Relaxed structures from a DFT study of an adatom of Ni on free-standing monolayer 2H-WSe2

They can include metastable forms and reference structures, such as a clean host or a free molecule. Learned potentials proposed many of the starting structures, and made any amorphous part.

A slab (NiSe72W36, charge +1, net moment 1 μB), relaxed in HSE06:
109
Lattice="19.7233 0 0 -9.8616 17.0809 0 0 0 19" pbc="T T F"
Se 3.284 1.896 7.225
Se 6.569 1.899 7.205
Se 9.86 1.899 7.194
Se 13.15 1.899 7.202
Se 16.433 1.897 7.218
Se -1.646 4.739 7.212
Se 1.645 4.735 7.216
Se 4.93 4.739 7.205
Se 8.216 4.743 7.193
Se 11.503 4.744 7.191
Se 14.79 4.742 7.199
Se -3.288 7.591 7.191
Se 0.001 7.585 7.199
Se 3.288 7.589 7.196
Se 6.574 7.589 7.194
Se 9.86 7.589 7.191
Se 13.147 7.59 7.19
Se -4.931 10.438 7.191
Se -1.643 10.439 7.191
Se 1.647 10.439 7.193
Se 4.933 10.439 7.196
Se 8.22 10.438 7.202
Se 11.502 10.438 7.199
Se -6.58 13.285 7.211
Se -3.292 13.289 7.199
Se 0.002 13.287 7.193
Se 3.297 13.29 7.203
Se 6.586 13.29 7.219
Se 9.86 13.283 7.218
Se -4.938 16.138 7.216
Se -1.645 16.133 7.195
Se 1.646 16.133 7.196
Se 4.941 16.139 7.219
Se -0.001 1.884 7.27
Se -8.23 16.137 7.269
Se 8.233 16.141 7.273
W 0.003 0.001 8.94
W 3.304 0.012 8.9
W 6.582 0.001 8.866
W 9.862 0.001 8.857
W 13.142 0.003 8.866
W 16.422 0.023 8.9
W 4.933 2.848 8.878
W 8.219 2.848 8.859
W 11.501 2.849 8.857
W 1.663 2.855 8.9
W 14.786 2.851 8.873
W 18.051 2.858 8.893
W -0.001 5.694 8.872
W 3.292 5.699 8.866
W 6.577 5.693 8.859
W 9.86 5.693 8.854
W 13.144 5.694 8.855
W 16.429 5.701 8.861
W -1.645 8.541 8.855
W 1.645 8.541 8.857
W 4.932 8.54 8.857
W 8.219 8.535 8.857
W 11.504 8.535 8.855
W 14.791 8.539 8.852
W -3.287 11.385 8.854
W 0.001 11.388 8.854
W 3.289 11.387 8.859
W 6.574 11.379 8.866
W 9.862 11.379 8.873
W 13.152 11.377 8.861
W -4.931 14.233 8.871
W -1.642 14.235 8.857
W 1.644 14.236 8.859
W 4.935 14.236 8.877
W 8.231 14.21 8.899
W 11.501 14.203 8.892
Se 6.588 1.899 10.53
Se 9.861 1.899 10.52
Se 13.134 1.903 10.527
Se 8.221 4.746 10.52
Se 11.501 4.747 10.518
Se -1.66 4.776 10.536
Se 1.655 4.775 10.54
Se 4.939 4.755 10.53
Se 14.782 4.758 10.525
Se -3.291 7.601 10.519
Se -0.001 7.602 10.522
Se 3.29 7.6 10.523
Se 6.575 7.59 10.52
Se 9.862 7.586 10.518
Se 13.148 7.591 10.516
Se -4.925 10.43 10.519
Se -1.642 10.439 10.516
Se 1.642 10.44 10.518
Se 4.926 10.431 10.523
Se 8.215 10.422 10.528
Se 11.511 10.422 10.525
Se -6.556 13.255 10.536
Se -3.279 13.279 10.522
Se 0.001 13.283 10.518
Se 3.281 13.281 10.525
Se 6.561 13.259 10.541
Se -4.899 16.126 10.54
Se -1.634 16.129 10.523
Se 1.635 16.131 10.523
Se 4.902 16.133 10.541
Se 3.307 1.909 10.56
Se 16.409 1.918 10.558
Se -0.013 2.004 10.577
Se 9.866 13.251 10.558
Se -8.132 16.067 10.576
Se 8.138 16.085 10.586
Ni 0.027 0.013 11.81

A slab (NiSe72W36, net moment 2 μB), relaxed in HSE06:
109
Lattice="19.7233 0 0 -9.8616 17.0809 0 0 0 19" pbc="T T F"
Se 0 1.88 7.144
Se 3.283 1.896 7.119
Se 6.571 1.899 7.105
Se 9.86 1.898 7.099
Se 13.149 1.899 7.103
Se 16.435 1.898 7.113
Se -1.644 4.736 7.112
Se 1.644 4.733 7.116
Se 4.929 4.741 7.106
Se 8.216 4.744 7.099
Se 11.504 4.744 7.097
Se 14.792 4.743 7.102
Se -3.286 7.591 7.099
Se 0.001 7.586 7.104
Se 3.287 7.59 7.102
Se 6.574 7.591 7.1
Se 9.861 7.591 7.098
Se 13.149 7.591 7.097
Se -4.931 10.439 7.099
Se -1.642 10.438 7.1
Se 1.646 10.439 7.102
Se 4.933 10.44 7.103
Se 8.219 10.439 7.104
Se 11.503 10.438 7.102
Se -6.582 13.289 7.112
Se -3.291 13.288 7.103
Se 0.002 13.286 7.101
Se 3.296 13.29 7.107
Se 6.587 13.292 7.119
Se 9.861 13.284 7.114
Se -8.233 16.14 7.144
Se -4.94 16.138 7.115
Se -1.645 16.133 7.101
Se 1.646 16.132 7.102
Se 4.943 16.139 7.118
Se 8.236 16.142 7.149
W 0.004 0.002 8.824
W 3.291 0.01 8.788
W 6.578 0.001 8.767
W 9.862 0 8.761
W 13.145 0.003 8.767
W 16.433 0.022 8.787
W 1.654 2.844 8.789
W 4.934 2.848 8.772
W 8.219 2.848 8.762
W 11.503 2.848 8.761
W 18.061 2.846 8.781
W 14.787 2.85 8.769
W 0 5.692 8.772
W 3.29 5.696 8.768
W 6.576 5.694 8.762
W 9.861 5.693 8.759
W 13.146 5.695 8.76
W 16.432 5.697 8.764
W -4.931 8.54 8.759
W -1.643 8.54 8.762
W 1.644 8.541 8.764
W 4.932 8.54 8.763
W 8.218 8.538 8.762
W 11.505 8.537 8.76
W -6.573 11.382 8.764
W -3.287 11.387 8.761
W 0.001 11.388 8.761
W 3.289 11.388 8.765
W 6.576 11.383 8.768
W 9.862 11.381 8.77
W -4.932 14.234 8.771
W -1.643 14.234 8.762
W 1.646 14.235 8.764
W 4.936 14.237 8.776
W 8.236 14.222 8.789
W 11.496 14.219 8.781
Se 6.582 1.9 10.429
Se 9.861 1.899 10.423
Se 13.14 1.902 10.428
Se 4.936 4.749 10.429
Se 8.22 4.745 10.423
Se 11.503 4.746 10.421
Se -1.653 4.757 10.433
Se 1.65 4.758 10.436
Se 14.785 4.752 10.426
Se -3.289 7.595 10.423
Se 0 7.595 10.427
Se 3.289 7.595 10.426
Se 6.575 7.591 10.424
Se 9.862 7.588 10.422
Se 13.149 7.591 10.421
Se -4.928 10.435 10.423
Se -1.643 10.439 10.422
Se 1.644 10.439 10.424
Se 4.93 10.435 10.427
Se 8.218 10.429 10.429
Se 11.508 10.429 10.426
Se -6.567 13.271 10.432
Se -3.283 13.283 10.426
Se 0.001 13.285 10.424
Se 3.286 13.284 10.429
Se 6.572 13.272 10.436
Se -4.916 16.13 10.435
Se -1.639 16.131 10.425
Se 1.64 16.132 10.426
Se 4.918 16.136 10.436
Se 3.303 1.906 10.454
Se 16.417 1.915 10.453
Se -0.008 1.955 10.486
Se 9.868 13.261 10.454
Se -8.17 16.097 10.486
Se 8.175 16.108 10.489
Ni 0.026 0.012 11.903

A slab (NiSe72W36, charge -1, net moment 1 μB), relaxed in HSE06:
109
Lattice="19.7233 0 0 -9.8616 17.0809 0 0 0 19" pbc="T T F"
Se 6.571 1.893 7.734
Se 9.866 1.893 7.734
Se 4.921 4.735 7.739
Se 8.218 4.742 7.722
Se 11.516 4.735 7.738
Se 3.286 7.59 7.728
Se 6.574 7.59 7.718
Se 9.862 7.59 7.718
Se 13.151 7.589 7.727
Se -4.928 10.442 7.723
Se -1.643 10.44 7.725
Se 1.641 10.443 7.723
Se 4.93 10.443 7.726
Se 8.218 10.45 7.734
Se 11.506 10.442 7.725
Se -3.286 13.286 7.727
Se 0 13.286 7.727
Se -1.643 16.127 7.728
Se 3.272 1.884 7.788
Se 13.166 1.884 7.788
Se 1.629 4.734 7.786
Se 14.807 4.733 7.786
Se -1.644 4.794 7.754
Se -3.29 7.595 7.751
Se 0.004 7.596 7.752
Se -6.573 13.285 7.755
Se 3.286 13.285 7.755
Se 6.576 13.31 7.782
Se 9.86 13.309 7.782
Se -8.178 16.106 7.751
Se -4.928 16.132 7.758
Se 1.642 16.132 7.758
Se 4.892 16.107 7.752
Se -0.033 1.888 7.974
Se 16.474 1.887 7.976
Se 8.22 16.194 7.992
W 4.947 2.842 9.41
W 8.219 2.846 9.388
W 11.491 2.842 9.41
W -3.273 5.73 9.445
W -0.015 5.73 9.446
W 3.296 5.71 9.407
W 6.575 5.694 9.383
W 9.862 5.694 9.383
W 13.141 5.71 9.406
W 4.933 8.541 9.382
W 8.218 8.537 9.38
W 11.503 8.541 9.382
W -4.941 8.558 9.392
W -1.643 8.563 9.401
W 1.654 8.558 9.393
W -6.566 11.373 9.393
W -3.284 11.389 9.387
W -0.002 11.39 9.388
W 3.279 11.374 9.394
W 6.562 11.377 9.402
W 9.874 11.376 9.402
W -8.183 14.23 9.449
W -4.911 14.223 9.406
W -1.643 14.229 9.391
W 1.624 14.223 9.406
W -3.268 17.077 9.399
W -0.017 17.076 9.399
W 1.692 2.876 9.479
W 14.746 2.875 9.478
W 4.895 14.231 9.45
W 8.219 14.178 9.472
W -6.556 17.041 9.452
W 3.27 17.042 9.453
W -1.64 3.1 9.586
W -9.626 16.974 9.577
W 6.342 16.971 9.576
Ni 18.081 0.947 10.522
Se 8.218 4.749 11.043
Se 6.578 7.591 11.041
Se 9.859 7.591 11.041
Se 3.348 1.892 11.103
Se 6.594 1.896 11.06
Se 9.843 1.896 11.06
Se 13.089 1.893 11.103
Se 1.674 4.802 11.1
Se 4.946 4.753 11.057
Se 11.491 4.753 11.057
Se 14.763 4.801 11.099
Se -3.302 7.649 11.07
Se 0.015 7.649 11.07
Se 3.299 7.61 11.055
Se 13.138 7.61 11.055
Se -4.924 10.443 11.055
Se 1.637 10.444 11.056
Se 4.923 10.422 11.055
Se 8.218 10.422 11.05
Se 11.514 10.421 11.055
Se -1.643 10.455 11.056
Se -6.534 13.245 11.074
Se 3.247 13.245 11.074
Se 6.544 13.234 11.096
Se 9.893 13.233 11.095
Se -3.272 13.275 11.059
Se -0.014 13.275 11.059
Se -4.877 16.114 11.076
Se -1.643 16.12 11.061
Se 1.591 16.114 11.077
Se -1.644 4.937 11.217
Se -8.061 16.035 11.226
Se 4.775 16.036 11.227
Se 0.158 2.021 11.282
Se 16.28 2.023 11.282
Se 8.222 15.93 11.279

A slab (NiSe72W36), relaxed in HSE06:
109
Lattice="19.7233 0 0 -9.8616 17.0809 0 0 0 19" pbc="T T F"
Se 6.573 1.895 7.717
Se 9.864 1.895 7.717
Se 4.922 4.739 7.726
Se 8.218 4.743 7.707
Se 11.514 4.739 7.726
Se -3.288 7.589 7.744
Se 0.002 7.589 7.744
Se 3.285 7.589 7.717
Se 6.575 7.591 7.707
Se 9.862 7.591 7.707
Se 13.152 7.589 7.717
Se -4.928 10.439 7.715
Se -1.643 10.436 7.717
Se 1.642 10.439 7.715
Se 4.931 10.44 7.717
Se 8.218 10.447 7.726
Se 11.506 10.44 7.717
Se -6.576 13.284 7.744
Se -3.288 13.285 7.717
Se 0.001 13.285 7.717
Se 3.289 13.284 7.744
Se -4.931 16.133 7.744
Se -1.643 16.128 7.715
Se 1.645 16.133 7.744
Se 3.27 1.89 7.777
Se 13.167 1.89 7.777
Se 1.629 4.731 7.777
Se 14.807 4.732 7.777
Se -1.643 4.775 7.764
Se 6.578 13.303 7.777
Se 9.859 13.303 7.777
Se -8.191 16.116 7.764
Se 4.905 16.116 7.764
Se -0.03 1.879 7.974
Se 16.467 1.879 7.974
Se 8.218 16.166 7.974
W 6.59 0 9.385
W 9.847 0 9.385
W 4.949 2.843 9.397
W 8.218 2.848 9.373
W 11.488 2.843 9.397
W -3.279 5.724 9.442
W -0.007 5.724 9.442
W 3.294 5.71 9.397
W 6.578 5.695 9.371
W 9.859 5.695 9.371
W 13.143 5.71 9.397
W 4.933 8.538 9.373
W 8.218 8.536 9.371
W 11.504 8.538 9.373
W -4.939 8.552 9.385
W -1.643 8.557 9.395
W 1.653 8.552 9.385
W -6.567 11.372 9.385
W -3.284 11.388 9.378
W -0.002 11.388 9.378
W 3.281 11.372 9.385
W 6.563 11.372 9.397
W 9.874 11.372 9.397
W -8.186 14.224 9.442
W -4.915 14.224 9.395
W -1.643 14.23 9.379
W 1.629 14.224 9.395
W 4.9 14.224 9.442
W -6.55 17.058 9.442
W 3.264 17.058 9.442
W 1.698 2.877 9.474
W 14.739 2.877 9.474
W 8.219 14.171 9.474
W -1.643 3.064 9.587
W -9.673 16.971 9.587
W 6.387 16.971 9.587
Ni 18.08 0.948 10.548
Se 6.597 1.898 11.048
Se 9.84 1.898 11.048
Se 8.218 4.748 11.033
Se 4.95 4.755 11.046
Se 11.487 4.755 11.046
Se 3.3 7.609 11.048
Se 6.579 7.588 11.032
Se 9.858 7.588 11.032
Se 13.137 7.609 11.048
Se -4.924 10.441 11.047
Se 1.637 10.441 11.047
Se 4.921 10.417 11.048
Se 8.218 10.416 11.046
Se 11.515 10.417 11.048
Se -1.643 10.453 11.048
Se -3.273 13.276 11.048
Se -0.013 13.276 11.048
Se -1.643 16.123 11.047
Se 3.357 1.897 11.095
Se 13.08 1.897 11.095
Se 1.679 4.804 11.095
Se 14.758 4.804 11.095
Se -3.301 7.646 11.067
Se 0.015 7.646 11.067
Se -6.533 13.244 11.067
Se 3.247 13.244 11.067
Se 6.541 13.224 11.095
Se 9.896 13.224 11.095
Se -4.875 16.116 11.067
Se 1.589 16.116 11.067
Se -1.643 4.922 11.2
Se -8.064 16.042 11.199
Se 4.777 16.042 11.199
Se 0.189 2.007 11.293
Se 16.248 2.007 11.293
Se 8.219 15.912 11.292

A slab (NiSe72W36, charge -2), relaxed in HSE06:
109
Lattice="19.7233 0 0 -9.8616 17.0809 0 0 0 19" pbc="T T F"
Se 4.926 4.74 7.642
Se 8.218 4.738 7.627
Se 11.511 4.741 7.642
Se 3.275 7.587 7.636
Se 6.571 7.592 7.621
Se 9.866 7.593 7.621
Se 13.162 7.587 7.637
Se -4.926 10.444 7.648
Se 1.64 10.444 7.648
Se 4.923 10.447 7.635
Se 8.219 10.442 7.619
Se 11.514 10.447 7.636
Se 8.219 16.07 7.606
Se 3.292 1.897 7.68
Se 6.575 1.887 7.651
Se 9.861 1.887 7.65
Se 13.144 1.897 7.679
Se -1.643 4.688 7.737
Se 1.622 4.724 7.685
Se 14.815 4.725 7.683
Se -3.278 7.573 7.67
Se -0.008 7.573 7.67
Se -1.643 10.435 7.652
Se -6.586 13.31 7.66
Se -3.291 13.292 7.66
Se 0.005 13.292 7.66
Se 3.3 13.311 7.66
Se 6.578 13.307 7.686
Se 9.859 13.307 7.686
Se -4.943 16.134 7.665
Se -1.643 16.13 7.658
Se 1.656 16.134 7.664
Se -8.274 16.188 7.766
Se 4.988 16.189 7.767
Se -0.027 1.845 7.856
Se 16.464 1.845 7.855
W 8.218 2.848 9.3
W 4.948 2.851 9.316
W 11.488 2.851 9.316
W 3.288 5.701 9.308
W 6.581 5.699 9.286
W 9.856 5.699 9.286
W 13.149 5.701 9.308
W -4.932 8.545 9.308
W -1.643 8.548 9.323
W 1.646 8.545 9.308
W 4.928 8.539 9.286
W 8.219 8.542 9.279
W 11.509 8.539 9.286
W -6.571 11.397 9.307
W -3.283 11.388 9.313
W -0.003 11.388 9.312
W 3.285 11.397 9.307
W 6.58 11.362 9.298
W 9.857 11.362 9.298
W -8.209 14.228 9.347
W -4.935 14.235 9.327
W -1.643 14.235 9.318
W 1.648 14.235 9.326
W 4.923 14.228 9.347
W -3.286 17.07 9.322
W 0 17.07 9.321
W 3.34 0.032 9.36
W 13.096 0.033 9.36
W 1.72 2.864 9.373
W 14.716 2.864 9.371
W -3.283 5.698 9.36
W -0.003 5.699 9.361
W 8.218 14.268 9.37
W -1.643 2.882 9.499
W 6.804 16.959 9.452
W 9.634 16.959 9.451
Se 6.579 7.596 10.942
Se 9.858 7.596 10.942
Se 3.356 1.914 11.019
Se 6.593 1.902 10.972
Se 9.844 1.902 10.972
Se 13.081 1.915 11.018
Se 1.674 4.783 11.008
Se 4.95 4.761 10.962
Se 8.218 4.754 10.951
Se 11.487 4.761 10.961
Se 14.763 4.781 11.008
Se -3.295 7.618 10.989
Se 0.008 7.618 10.989
Se 3.298 7.601 10.96
Se 13.14 7.6 10.96
Se -4.933 10.442 10.967
Se -1.643 10.446 10.978
Se 1.647 10.443 10.967
Se 4.929 10.426 10.954
Se 8.218 10.418 10.958
Se 11.508 10.426 10.954
Se 6.553 13.231 10.984
Se 9.884 13.231 10.983
Se -6.568 13.278 10.992
Se -3.285 13.282 10.977
Se -0.001 13.282 10.977
Se 3.282 13.278 10.992
Se -8.232 16.146 11.004
Se -4.909 16.121 11.008
Se -1.643 16.129 10.982
Se 1.622 16.121 11.008
Se 4.945 16.146 11.004
Se -1.643 4.806 11.077
Se 16.26 2.049 11.224
Se 0.177 2.058 11.231
Ni 18.085 0.88 11.352
Se 8.218 15.789 11.394

A slab (NiSe72W36, charge -1, net moment 1 μB), relaxed in HSE06:
109
Lattice="19.7233 0 0 -9.8616 17.0809 0 0 0 19" pbc="T T F"
Se 6.571 1.895 7.725
Se 9.865 1.893 7.723
Se 4.916 4.738 7.736
Se 8.216 4.743 7.715
Se 11.515 4.736 7.733
Se 3.281 7.588 7.732
Se 6.571 7.591 7.72
Se 9.86 7.59 7.716
Se 13.153 7.587 7.724
Se -4.926 10.436 7.721
Se -1.643 10.436 7.725
Se 1.639 10.438 7.725
Se 4.928 10.442 7.732
Se 11.504 10.439 7.726
Se 8.215 10.45 7.736
Se -3.286 13.282 7.723
Se 0 13.282 7.725
Se -1.642 16.125 7.721
Se 3.269 1.888 7.785
Se 13.171 1.885 7.782
Se 1.622 4.734 7.788
Se 14.813 4.728 7.782
Se -1.647 4.787 7.753
Se -3.287 7.589 7.754
Se 0 7.59 7.757
Se -6.574 13.278 7.75
Se 3.286 13.281 7.757
Se 6.571 13.305 7.788
Se 9.859 13.302 7.785
Se -8.177 16.106 7.755
Se -4.927 16.13 7.75
Se 1.643 16.129 7.754
Se 4.89 16.109 7.753
Se -0.028 1.869 7.977
Se 16.489 1.864 7.994
Se 8.226 16.165 7.976
W 4.949 2.844 9.404
W 8.219 2.846 9.379
W 11.49 2.839 9.401
W -3.273 5.723 9.45
W 3.29 5.706 9.408
W 6.574 5.691 9.38
W 9.858 5.693 9.377
W 13.146 5.707 9.401
W 4.93 8.538 9.385
W 8.218 8.538 9.38
W 11.504 8.536 9.38
W -4.939 8.552 9.392
W -1.644 8.56 9.404
W 1.648 8.556 9.397
W -3.284 11.386 9.386
W -0.004 11.387 9.388
W 3.274 11.371 9.397
W 6.563 11.374 9.408
W 9.871 11.369 9.405
W 13.159 11.367 9.391
W -8.18 14.227 9.445
W -4.912 14.22 9.399
W -1.643 14.228 9.385
W 1.624 14.22 9.404
W -6.551 17.048 9.445
W -3.267 17.079 9.39
W -0.016 17.079 9.392
W 3.266 17.051 9.449
W 1.692 2.87 9.478
W 14.744 2.872 9.473
W -0.026 5.725 9.452
W 4.888 14.237 9.452
W 8.22 14.176 9.479
W -1.622 3.1 9.579
W 6.365 16.93 9.579
W -9.644 16.951 9.588
Ni 18.079 0.947 10.529
Se 8.218 4.746 11.038
Se 11.49 4.751 11.048
Se 6.577 7.587 11.04
Se 9.859 7.587 11.038
Se 3.352 1.893 11.098
Se 6.596 1.896 11.053
Se 9.843 1.897 11.053
Se 13.088 1.895 11.095
Se 1.669 4.797 11.102
Se 4.945 4.751 11.055
Se 14.762 4.795 11.096
Se -3.302 7.644 11.073
Se 0.011 7.645 11.076
Se 3.295 7.606 11.057
Se 13.138 7.605 11.053
Se -4.923 10.439 11.053
Se 1.633 10.442 11.059
Se 4.92 10.42 11.057
Se 8.217 10.419 11.055
Se 11.515 10.416 11.053
Se -1.645 10.454 11.057
Se -6.532 13.241 11.068
Se 3.244 13.245 11.075
Se 6.539 13.233 11.102
Se 9.897 13.227 11.099
Se -3.273 13.275 11.054
Se -0.017 13.275 11.057
Se -4.873 16.113 11.068
Se -1.643 16.121 11.053
Se 1.588 16.115 11.073
Se -1.649 4.926 11.227
Se -8.052 16.034 11.217
Se 4.768 16.042 11.226
Se 0.188 1.97 11.285
Se 16.26 1.996 11.281
Se 8.246 15.929 11.285

A slab (NiSe72W36, charge +1, net moment 1 μB), relaxed in rev-vdW-DF2:
109
Lattice="19.8263 0 0 -9.9132 17.1701 0 0 0 19" pbc="T T F"
Se 3.301 1.906 7.328
Se 6.604 1.91 7.306
Se 9.913 1.908 7.296
Se 13.22 1.91 7.305
Se 16.521 1.908 7.322
Se -1.651 4.76 7.32
Se 1.652 4.76 7.32
Se 4.956 4.764 7.306
Se 8.259 4.768 7.295
Se 11.564 4.77 7.294
Se 14.87 4.766 7.304
Se -3.303 7.631 7.295
Se 0.002 7.625 7.302
Se 3.304 7.629 7.297
Se 6.609 7.631 7.296
Se 9.913 7.63 7.294
Se 13.217 7.631 7.295
Se -4.956 10.494 7.295
Se -1.652 10.493 7.296
Se 1.654 10.494 7.297
Se 4.959 10.494 7.297
Se 8.264 10.494 7.305
Se 11.562 10.495 7.304
Se -6.616 13.36 7.32
Se -3.309 13.359 7.302
Se 0.002 13.356 7.297
Se 3.311 13.358 7.303
Se 6.62 13.362 7.323
Se 9.913 13.354 7.322
Se -4.965 16.22 7.32
Se -1.654 16.217 7.297
Se 1.654 16.217 7.297
Se 4.968 16.222 7.322
Se 0.001 1.887 7.373
Se -8.279 16.227 7.373
Se 8.279 16.227 7.374
W 3.318 0.015 9.022
W 6.618 0.002 8.988
W 9.912 -0.001 8.978
W 13.208 0.003 8.988
W 16.513 0.025 9.021
W 1.672 2.866 9.022
W 4.959 2.863 9
W 8.263 2.864 8.981
W 11.562 2.866 8.98
W 14.865 2.864 8.998
W 18.149 2.863 9.019
W -3.311 5.733 8.986
W 0 5.727 8.996
W 3.311 5.73 8.988
W 6.612 5.724 8.981
W 9.912 5.722 8.977
W 13.214 5.723 8.979
W -4.956 8.585 8.976
W -1.652 8.585 8.979
W 1.654 8.586 8.98
W 4.956 8.585 8.978
W 8.263 8.58 8.98
W 11.564 8.582 8.979
W -6.604 11.436 8.986
W -3.304 11.447 8.979
W 0 11.447 8.978
W 3.307 11.447 8.981
W 6.607 11.437 8.988
W 9.913 11.442 8.998
W -4.953 14.307 8.996
W -1.65 14.309 8.98
W 1.653 14.31 8.981
W 4.954 14.307 8.997
W 8.278 14.288 9.021
W 11.554 14.286 9.019
W -0.001 -0.001 9.062
Se 3.323 1.919 10.704
Se 6.622 1.91 10.671
Se 9.913 1.908 10.661
Se 13.203 1.912 10.67
Se 16.499 1.924 10.705
Se -1.668 4.797 10.679
Se 1.666 4.798 10.681
Se 4.965 4.779 10.671
Se 8.263 4.771 10.663
Se 11.562 4.773 10.662
Se 14.861 4.781 10.669
Se -3.307 7.641 10.664
Se 0.001 7.642 10.668
Se 3.307 7.64 10.666
Se 6.609 7.631 10.661
Se 9.914 7.626 10.662
Se 13.218 7.631 10.659
Se -4.949 10.486 10.664
Se -1.651 10.493 10.66
Se 1.652 10.495 10.661
Se 4.952 10.486 10.666
Se 8.257 10.478 10.67
Se 11.571 10.48 10.669
Se -6.593 13.327 10.679
Se -3.295 13.35 10.668
Se 6.596 13.329 10.679
Se 9.916 13.328 10.705
Se 0.001 13.353 10.661
Se 3.297 13.35 10.669
Se -4.925 16.214 10.681
Se -1.644 16.214 10.666
Se 1.644 16.216 10.666
Se 4.928 16.218 10.679
Se -0.005 2.037 10.754
Se -8.152 16.147 10.754
Se 8.15 16.153 10.759
Ni -9.912 17.168 11.706

A slab (NiSe72W36), relaxed in rev-vdW-DF2:
109
Lattice="19.8263 0 0 -9.9132 17.1701 0 0 0 19" pbc="T T F"
Se 3.3 1.905 7.345
Se 6.603 1.909 7.326
Se 9.913 1.909 7.317
Se 13.222 1.909 7.326
Se 16.526 1.905 7.345
Se -1.651 4.761 7.336
Se 1.651 4.762 7.336
Se 4.955 4.764 7.326
Se 8.26 4.769 7.317
Se 11.565 4.769 7.317
Se 14.871 4.764 7.326
Se -3.305 7.63 7.317
Se 0 7.625 7.322
Se 3.304 7.63 7.317
Se 6.61 7.631 7.317
Se 9.913 7.632 7.317
Se 13.216 7.63 7.317
Se -4.958 10.493 7.317
Se -1.653 10.492 7.315
Se 1.652 10.493 7.315
Se 4.957 10.494 7.317
Se 8.265 10.497 7.326
Se 11.561 10.497 7.326
Se -6.615 13.359 7.336
Se -3.31 13.357 7.322
Se 0 13.355 7.315
Se 3.309 13.357 7.322
Se 6.615 13.36 7.336
Se 9.913 13.36 7.345
Se -4.965 16.219 7.336
Se -1.654 16.217 7.317
Se 1.653 16.217 7.317
Se 4.963 16.219 7.336
Se 0 1.887 7.392
Se -8.279 16.227 7.392
Se 8.278 16.227 7.392
W 3.321 0.013 9.036
W 6.616 0 9.005
W 9.913 0 8.997
W 13.209 0 9.005
W 16.504 0.012 9.036
W 1.671 2.87 9.036
W 4.958 2.863 9.017
W 8.262 2.863 9
W 11.563 2.863 9
W 14.868 2.862 9.017
W 18.154 2.87 9.036
W -3.309 5.73 9.005
W 0 5.725 9.014
W 3.308 5.73 9.005
W 6.61 5.724 9
W 9.913 5.723 8.998
W 13.215 5.724 9
W -4.957 8.585 8.997
W -1.653 8.586 8.998
W 1.653 8.587 8.998
W 4.956 8.585 8.997
W 8.261 8.583 9
W 11.565 8.583 9
W -6.605 11.44 9.005
W -3.304 11.445 8.998
W 0 11.447 8.996
W 3.303 11.445 8.998
W 6.605 11.44 9.005
W 9.913 11.445 9.018
W -4.955 14.307 9.014
W -1.651 14.308 8.998
W 1.65 14.308 8.998
W 4.954 14.307 9.013
W 8.263 14.288 9.036
W 11.563 14.288 9.036
W 0 0 9.084
Se 3.318 1.916 10.718
Se 6.619 1.909 10.688
Se 9.913 1.907 10.68
Se 13.207 1.909 10.688
Se 16.507 1.916 10.718
Se -1.665 4.796 10.698
Se 1.665 4.796 10.698
Se 4.962 4.778 10.688
Se 8.263 4.771 10.681
Se 11.563 4.771 10.681
Se 14.863 4.778 10.688
Se -3.307 7.639 10.682
Se 0 7.641 10.684
Se 3.306 7.639 10.682
Se 6.608 7.632 10.68
Se 9.913 7.629 10.681
Se 13.218 7.631 10.68
Se -4.951 10.487 10.682
Se -1.651 10.494 10.679
Se 1.65 10.494 10.679
Se 4.95 10.487 10.682
Se 8.256 10.484 10.688
Se 11.569 10.484 10.688
Se -6.592 13.33 10.698
Se -3.297 13.35 10.684
Se 3.296 13.35 10.684
Se 6.592 13.33 10.698
Se 9.913 13.338 10.718
Se 0 13.352 10.679
Se -4.928 16.214 10.698
Se -1.645 16.214 10.682
Se 1.644 16.214 10.682
Se 4.927 16.214 10.698
Se 0 2.035 10.777
Se -8.151 16.153 10.777
Se 8.15 16.153 10.777
Ni -0.001 0 11.685
